Relaxed structures: Ni3Ga7 with Ag on 2 of 6 Ni sites and Bi on 7 of 14 Ga sites

The cell and atoms relaxed within their starting symmetry. The learned potential PET-MAD chose the sites of any additives.

The crystal (Ag2Bi7Ga7Ni4), relaxed in r2SCAN:
20
Lattice="8.1996 0.9796 0.3037 -1.786 8.2056 0.6934 -2.9612 -3.8969 5.9687" pbc="T T T"
Bi 2.075 0.557 0.43
Ag 2.7 3.562 0.862
Ni 3.878 6.039 0.898
Ga 0.053 2.611 0.954
Ga 5.277 4.348 1.732
Ga 1.97 5.947 2.259
Ga -0.32 0.172 2.414
Ni -0.467 6.657 2.629
Ga 5.384 6.89 2.652
Ni -1.344 2.227 2.814
Bi 4.696 1.7 2.907
Ga -0.463 4.351 3.333
Ag -2.901 3.82 4.316
Bi 5.135 -1.219 4.402
Bi 1.755 -0.381 4.41
Ni 1.191 5.611 4.428
Bi 2.269 3.131 4.613
Ga -0.544 1.769 4.981
Bi -3.337 1.509 6.231
Bi 0.493 4.702 6.815
